Relaxed surfaces of WSeTe (P63mc)

Miller indices refer to the conventional cell with roughly a = 3.4 Å, c = 13.6 Å. A slab's termination, or an adsorbate's site, needn't be the most stable one. Unless it was free, the lattice is the bulk crystal's, which may come from another functional.

A (0001) slab (2 Se, 2 Te and 2 W atoms), relaxed in r2SCAN+rVV10 with the first 2 atoms held:
6
Lattice="3.416 0 0 -1.708 2.9584 0 0 0 25.0338" pbc="T T F"
Te 1.708 0.986 10.842
Se 0 1.972 14.192
Se 1.708 0.986 7.372
W 0 1.972 8.984
W 1.708 0.986 15.805
Te 0 1.972 17.66

A (11-20) slab (16 Se, 16 Te and 16 W atoms), relaxed in r2SCAN+rVV10:
48
Lattice="5.9167 0 0 0 13.6442 0 0 0 28.4041" pbc="T T F"
Se 4.36 3.004 6.619
Te 2.791 10.102 7.813
W 2.449 3.194 7.992
Te 0.961 5.224 8.785
Te 5.013 12.027 8.776
Se 5.062 8.516 9.145
Se 0.919 1.7 9.19
W 4.602 3.346 9.155
W 0.883 10.161 9.466
W 3.803 10.282 10.643
Te 3.928 5.39 10.654
W 1.977 3.474 10.845
Te 1.972 12.256 10.763
Se 3.902 1.776 10.893
Se 2.02 8.542 10.997
Te 4.909 12.121 12.38
W 4.937 3.54 12.456
Te 0.983 5.4 12.458
Se 4.925 8.827 12.475
W 1.083 10.361 12.512
Se 0.968 1.906 12.551
Se 3.941 1.931 14.15
W 1.991 3.553 14.173
Te 3.95 5.429 14.16
W 3.925 10.375 14.231
Te 1.967 12.251 14.245
Se 1.976 8.753 14.254
Se 0.992 2.005 15.93
W 4.834 3.539 15.892
Se 4.949 8.728 15.853
W 0.98 10.362 15.948
Te 4.934 12.222 15.946
Te 1.007 5.299 16.024
Se 3.897 1.72 17.407
Se 2.014 8.598 17.511
Te 3.945 5.434 17.641
W 3.939 10.297 17.559
W 2.114 3.459 17.761
Te 1.989 12.212 17.75
W 5.033 3.339 18.938
Se 4.998 8.522 19.214
W 1.314 10.168 19.25
Se 0.854 1.694 19.259
Te 0.904 5.205 19.628
Te 4.956 12.047 19.619
W 3.467 10.016 20.412
Te 3.126 3.28 20.591
Se 1.557 9.826 21.785

A (10-15) slab (12 Se, 12 Te and 12 W atoms), relaxed in r2SCAN+rVV10 with the first 18 atoms held:
36
Lattice="3.416 0 0 1.708 20.1237 0 0 0 31.6669" pbc="T T F"
Se 3.416 13.37 13.387
W 3.416 5.487 13.568
Se 3.416 2.946 13.722
W 1.708 15.187 13.903
Te 1.708 17.898 13.933
Te 1.708 7.474 14.268
Se 1.708 11.196 15.393
W 1.708 3.313 15.574
Se 1.708 0.771 15.728
W 3.416 13.012 15.909
Te 3.416 15.724 15.939
Te 3.416 5.3 16.274
Se 3.416 9.021 17.399
W 3.416 1.138 17.58
Se 1.708 18.72 17.733
W 1.708 10.838 17.914
Te 1.708 13.549 17.945
Te 1.708 3.125 18.279
Se 0 -0.001 7.683
W 1.708 0.964 9.277
Se 3.416 17.315 9.294
Te 3.416 3.036 9.849
W 1.708 19.054 10.009
Se 1.708 15.471 11.415
Se 1.708 5.396 11.735
Te 1.708 0.055 11.842
W 3.416 17.324 11.857
Se 3.416 16.43 19.441
W 3.416 18.983 19.615
Te 3.416 11.09 20.006
Te 3.416 0.86 20.305
W 1.708 17.019 21.218
Se 1.708 14.601 22.058
Te 3.416 18.755 22.474
W 3.416 16.119 23.166
Te 1.708 16.586 25.253

A (10-13) slab (10 Se, 10 Te and 10 W atoms), relaxed in r2SCAN+rVV10 with the first 18 atoms held:
30
Lattice="3.416 0 0 1.708 16.2767 0 0 0 31.9257" pbc="T T F"
Se 1.708 13.483 12.33
W 3.416 15.371 12.381
Se 3.416 5.076 12.743
Te 3.416 0.117 14.223
W 1.708 5.888 14.448
Te 3.416 7.986 14.636
Se 3.416 11.87 14.81
W 1.708 13.758 14.861
Se 1.708 3.463 15.223
Te 3.416 14.78 16.703
W 3.416 4.275 16.928
Te 1.708 6.373 17.116
Se 1.708 10.257 17.29
W 3.416 12.145 17.341
Se 3.416 1.85 17.703
Te 1.708 13.167 19.183
W 1.708 2.662 19.408
Te 3.416 4.76 19.596
Se 3.416 0.961 7.715
W 1.708 2.253 9.053
Te 3.416 4.394 9.073
Se 3.416 14.841 9.873
W 3.416 0.407 10.217
Te 1.708 1.929 11.755
Se 1.708 0.136 19.953
W 3.416 1.204 21.491
Te 1.708 3.219 22.227
Se 1.708 15.413 22.998
W 1.708 0.895 23.632
Te 3.416 1.883 25.532
